Relaxed point defects in InSiS3 (P-31m)

Each is one defect in a periodic cell, named by the atoms that it adds and removes. Nearby atoms may have rearranged, and its site needn't be the most stable one. Unless it was free, the lattice is the bulk crystal's, which may come from another functional.

S in place of one In atom (In11S37Si12, charge -3), loosely relaxed in r2SCAN+rVV10:
60
Lattice="9.3133 5.377 0 0 10.7541 0 0 0 13.0911" pbc="T T T"
In 6.198 3.759 0.109
In 6.556 7.377 0.446
Si 6.104 10.893 0.926
Si 3.117 5.488 1.161
Si 0.028 0.024 1.261
S 8.204 10.57 1.432
S 5.168 12.635 1.646
S 8.375 14.242 1.621
S 2.067 7.271 1.682
S 5.121 9.169 1.687
S 2.114 10.834 1.697
S 2.095 3.763 1.758
S 5.17 5.488 1.794
S 8.316 6.873 2.285
S 1.118 5.204 4.755
S 4.185 6.959 4.771
S 1.041 8.849 4.778
S 1.108 1.624 4.913
S 4.205 3.389 4.889
S 7.269 5.161 4.919
S 7.252 8.852 4.945
S 4.257 10.649 4.956
S 7.227 12.328 4.954
Si 3.16 5.181 5.349
Si 0.024 10.61 5.427
Si 6.257 10.573 5.76
In 0.065 6.994 6.426
In 3.121 8.784 6.391
In 0.055 3.42 6.508
In 6.233 6.982 6.523
In 3.187 12.348 6.636
In 6.262 14.126 6.629
Si 3.142 5.212 7.609
Si 0.043 10.592 7.681
S 2.117 7.002 8.113
S 5.021 8.646 8.054
Si 6.301 10.479 8.11
S 8.527 10.645 8.089
S 2.134 3.42 8.196
S 5.185 5.184 8.218
S 8.306 6.989 8.223
S 2.095 10.54 8.215
S 8.37 14.165 8.22
S 5.236 12.366 8.352
S 6.722 9.718 10.257
S 1.25 5.69 11.238
S 0.929 1.912 11.307
S 4.178 3.849 11.447
S 0.983 9.162 11.431
S 3.941 11.16 11.455
S 7.213 12.854 11.461
S 7.233 5.675 11.628
S 4.379 7.426 11.614
Si 6.069 11.059 11.721
Si 3.196 5.658 11.998
Si 0.013 0.216 12.075
In 0.096 7.164 12.955
In 3.091 9.147 13.031
S 8.307 9.221 12.961
In 2.799 2.144 13.051

S in place of one In atom (In11S37Si12, charge -2, atomic moments summing to 0.7 μB), loosely relaxed in r2SCAN+rVV10:
60
Lattice="9.3133 5.377 0 0 10.7541 0 0 0 13.0911" pbc="T T T"
S 8.443 9.138 0.03
In 6.094 3.791 0.1
In 6.37 7.37 0.299
Si 6.029 10.905 0.903
Si 9.273 5.423 1.211
Si 3.042 5.527 1.151
S 8.134 10.64 1.433
S 5.069 9.161 1.633
S 8.29 14.295 1.61
S 1.99 7.316 1.654
S 2.035 10.872 1.676
S 5.127 12.642 1.658
S 2.084 3.788 1.803
S 5.103 5.534 1.766
S 8.241 6.984 2.128
S 1.18 5.183 4.799
S 4.249 6.944 4.807
S 1.131 8.804 4.807
S 1.172 1.592 4.902
S 4.275 3.37 4.896
S 7.363 5.155 4.882
S 7.327 8.828 4.941
S 4.318 10.603 4.97
S 7.309 12.306 4.972
Si 3.229 5.159 5.378
Si 0.108 10.569 5.429
Si 6.326 10.546 5.747
In 0.125 3.376 6.518
In 6.319 6.949 6.513
In 0.136 6.963 6.476
In 3.202 8.755 6.455
In 3.253 12.322 6.633
In 6.325 14.101 6.621
Si 3.22 5.174 7.637
Si 0.111 10.555 7.683
S 5.162 8.621 8.116
Si 6.38 10.452 8.084
S 8.566 10.571 8.148
S 2.202 3.384 8.215
S 5.27 5.152 8.224
S 8.377 6.949 8.23
S 2.197 6.965 8.159
S 2.164 10.516 8.231
S 8.421 14.131 8.222
S 5.308 12.318 8.361
S 6.749 9.703 10.433
S 1.131 5.704 11.24
S 0.798 2.007 11.364
S 4.079 3.871 11.428
S 0.92 9.215 11.371
S 3.849 11.198 11.435
S 7.115 12.917 11.453
S 7.15 5.685 11.568
S 4.253 7.446 11.552
Si 5.964 11.128 11.71
Si 9.238 5.62 12.028
Si 3.089 5.67 11.983
In 0.026 7.243 12.911
In 3.01 9.181 13.009
In 2.739 2.181 13.062

S in place of one Si atom (In12S37Si11, charge +2), loosely relaxed in r2SCAN+rVV10:
60
Lattice="9.3133 5.377 0 0 10.7541 0 0 0 13.0911" pbc="T T T"
Si 3.092 5.383 1.078
S 9.3 5.384 1.105
Si 6.197 10.766 1.167
S 2.054 3.581 1.63
S 5.157 5.382 1.65
S 2.058 7.167 1.654
S 5.159 8.971 1.714
S 1.918 10.738 1.748
S 8.26 10.756 1.726
S 5.162 12.55 1.725
S 8.323 14.438 1.714
S 8.33 7.041 1.759
S 4.106 3.595 4.839
S 1.014 5.378 4.84
S 7.223 5.377 4.839
S 1.001 8.968 4.834
S 7.215 8.966 4.819
S 4.114 10.755 4.82
S 7.211 12.544 4.84
S 0.998 1.784 4.858
S 4.104 7.162 4.861
Si 3.07 5.37 5.407
Si 9.28 5.367 5.405
Si 6.176 10.747 5.374
In 3.072 1.778 6.529
In 6.168 3.575 6.533
In 6.18 7.151 6.53
In 3.059 8.95 6.532
In 9.272 8.952 6.533
In 9.284 12.531 6.531
Si 6.172 10.737 7.631
Si 3.066 5.361 7.662
Si 9.277 5.359 7.658
S 2.033 3.565 8.204
S 5.126 5.352 8.224
S 2.031 7.138 8.228
S 8.243 7.135 8.229
S 5.14 8.948 8.189
S 2.02 10.729 8.227
S 8.223 10.729 8.213
S 5.139 12.509 8.212
S 8.244 14.321 8.208
S 4.129 3.615 11.332
S 1.033 5.401 11.332
S 4.121 7.185 11.349
S 7.231 8.979 11.443
S 4.131 10.77 11.443
S 1.014 1.795 11.491
S 7.267 5.405 11.469
S 1.012 9.006 11.46
S 7.238 12.566 11.454
Si 3.091 5.391 11.907
Si 9.308 5.395 11.878
Si 6.199 10.769 11.995
In 3.164 1.86 13.058
In 6.127 3.582 13.064
In 0.002 3.683 13.061
In 0.014 7.107 13.066
In 6.118 7.201 13.064
In 3.137 8.921 13.065

S in place of one Si atom (In12S37Si11, charge -2), loosely relaxed in r2SCAN+rVV10:
60
Lattice="9.3133 5.377 0 0 10.7541 0 0 0 13.0911" pbc="T T T"
In 6.306 7.183 0.042
In 6.254 14.272 0.047
Si 0.123 0.249 0.064
Si 6.206 10.742 0.963
Si 3.179 5.421 1.116
S 8.516 7.395 1.315
S 2.056 10.981 1.295
S 8.254 10.676 1.537
S 2.122 3.666 1.565
S 5.186 8.975 1.592
S 5.076 12.442 1.566
S 5.214 5.362 1.734
S 2.138 7.18 1.693
S 8.066 13.639 1.794
S 8.533 15.602 1.979
S 0.973 1.786 4.806
S 4.084 3.601 4.832
S 0.994 5.388 4.827
S 0.973 8.962 4.814
S 7.182 8.978 4.806
S 4.095 10.758 4.808
S 7.165 5.392 4.876
S 4.086 7.167 4.856
S 7.174 12.543 4.878
Si 9.251 5.37 5.345
Si 3.05 5.377 5.393
Si 6.146 10.745 5.387
In 3.042 1.779 6.493
In 6.144 3.583 6.548
In 6.161 7.168 6.54
In 9.25 8.948 6.487
In 3.032 8.964 6.501
In 9.26 12.546 6.522
Si 9.26 5.37 7.611
Si 6.148 10.74 7.64
Si 3.045 5.369 7.652
S 2.009 3.574 8.18
S 5.096 5.366 8.228
S 8.239 7.143 8.202
S 2.017 7.15 8.21
S 5.111 8.951 8.176
S 2 10.737 8.186
S 8.211 10.729 8.183
S 5.109 12.515 8.199
S 8.233 14.342 8.197
S 7.251 8.989 11.219
S 4.187 10.764 11.204
S 4.24 3.7 11.311
S 1.175 5.503 11.278
S 7.267 12.53 11.279
S 4.223 7.25 11.411
S 0.97 1.673 11.514
Si 6.227 10.753 11.792
S 7.502 5.348 11.895
Si 3.217 5.464 11.949
S 0.881 9.202 11.861
In 3.138 1.862 12.847
In 0.077 3.682 12.802
In 0.068 7.158 13.026
In 3.108 9.051 13.067

S in place of one Si atom (In12S37Si11, charge +1, atomic moments summing to 0.7 μB), loosely relaxed in r2SCAN+rVV10:
60
Lattice="9.3133 5.377 0 0 10.7541 0 0 0 13.0911" pbc="T T T"
In 9.272 12.499 0.025
Si 3.102 5.422 1.086
Si 6.19 10.73 1.124
S 0.061 0.105 1.283
S 2.078 3.625 1.613
S 5.164 5.387 1.64
S 2.054 7.191 1.669
S 8.374 7.226 1.71
S 5.165 8.935 1.689
S 8.242 10.653 1.709
S 2.114 10.897 1.686
S 5.112 12.472 1.709
S 8.055 14.047 1.657
S 4.102 3.594 4.832
S 1.012 5.378 4.838
S 7.223 5.379 4.827
S 0.996 8.974 4.821
S 7.207 8.965 4.831
S 4.115 10.752 4.834
S 0.999 1.787 4.859
S 4.1 7.161 4.856
S 7.206 12.535 4.856
Si 3.068 5.369 5.402
Si 9.277 5.37 5.398
Si 6.172 10.742 5.393
In 3.074 1.777 6.527
In 6.163 3.577 6.523
In 6.174 7.153 6.525
In 3.059 8.951 6.525
In 9.268 8.954 6.53
In 9.283 12.531 6.525
Si 6.169 10.736 7.647
Si 3.066 5.363 7.657
Si 9.274 5.36 7.652
S 2.032 3.569 8.201
S 5.125 5.354 8.219
S 2.03 7.141 8.222
S 8.239 7.136 8.218
S 5.136 8.946 8.193
S 2.017 10.727 8.216
S 8.225 10.73 8.213
S 5.136 12.514 8.213
S 8.241 14.322 8.197
S 4.141 3.64 11.335
S 1.033 5.433 11.345
S 4.126 7.201 11.357
S 7.227 8.967 11.391
S 4.135 10.759 11.398
S 7.221 12.526 11.379
S 1.013 1.788 11.476
S 7.316 5.413 11.537
S 1.001 9.041 11.553
Si 3.094 5.419 11.919
Si 6.196 10.751 11.948
Si 0.018 0.046 12.096
In 3.155 1.863 13.014
In 0.01 3.668 13.013
In 6.149 7.196 13.058
In 3.131 8.952 13.088
In 6.159 14.3 13.065

S in place of one Si atom (In12S37Si11, charge -1, atomic moments summing to 0.7 μB), loosely relaxed in r2SCAN+rVV10:
60
Lattice="9.3133 5.377 0 0 10.7541 0 0 0 13.0911" pbc="T T T"
Si 6.202 10.755 0.967
Si 3.128 5.449 1.083
S 8.488 7.277 1.285
S 2.077 11.015 1.276
S 2.106 3.663 1.533
S 8.256 10.68 1.543
S 5.118 12.501 1.539
S 5.187 8.988 1.594
S 5.175 5.404 1.661
S 2.065 7.197 1.673
S 7.889 13.767 1.825
S 8.952 15.426 1.953
S 0.988 1.77 4.844
S 4.093 3.588 4.843
S 7.197 8.96 4.827
S 4.103 10.744 4.831
S 1 5.373 4.852
S 7.207 5.366 4.862
S 4.09 7.155 4.867
S 0.993 8.951 4.871
S 7.191 12.522 4.902
Si 3.059 5.363 5.41
Si 9.271 5.36 5.409
Si 6.155 10.726 5.407
In 3.056 1.765 6.524
In 6.17 7.149 6.532
In 3.054 8.949 6.543
In 9.262 8.935 6.523
In 6.155 3.57 6.551
In 9.272 12.526 6.56
Si 3.058 5.356 7.667
Si 9.265 5.356 7.668
Si 6.157 10.725 7.66
S 2.024 3.561 8.206
S 5.116 5.354 8.23
S 2.031 7.135 8.238
S 8.229 7.133 8.225
S 5.128 8.932 8.197
S 2.009 10.724 8.227
S 8.217 10.714 8.213
S 5.121 12.504 8.216
S 8.232 14.322 8.224
S 7.248 9.006 11.231
S 4.167 10.781 11.228
S 4.188 3.746 11.253
S 1.114 5.515 11.268
S 7.235 12.556 11.281
S 4.185 7.28 11.39
S 0.98 1.718 11.468
S 7.506 5.363 11.846
Si 6.209 10.766 11.798
Si 3.155 5.503 11.915
S 0.873 9.188 11.853
In 3.15 1.909 12.806
In 0.068 3.681 12.823
Si 0.153 0.273 13.023
In 6.166 3.589 13.004
In 9.298 12.528 13.027
In 6.271 7.221 13.063
In 3.1 9.047 13.076
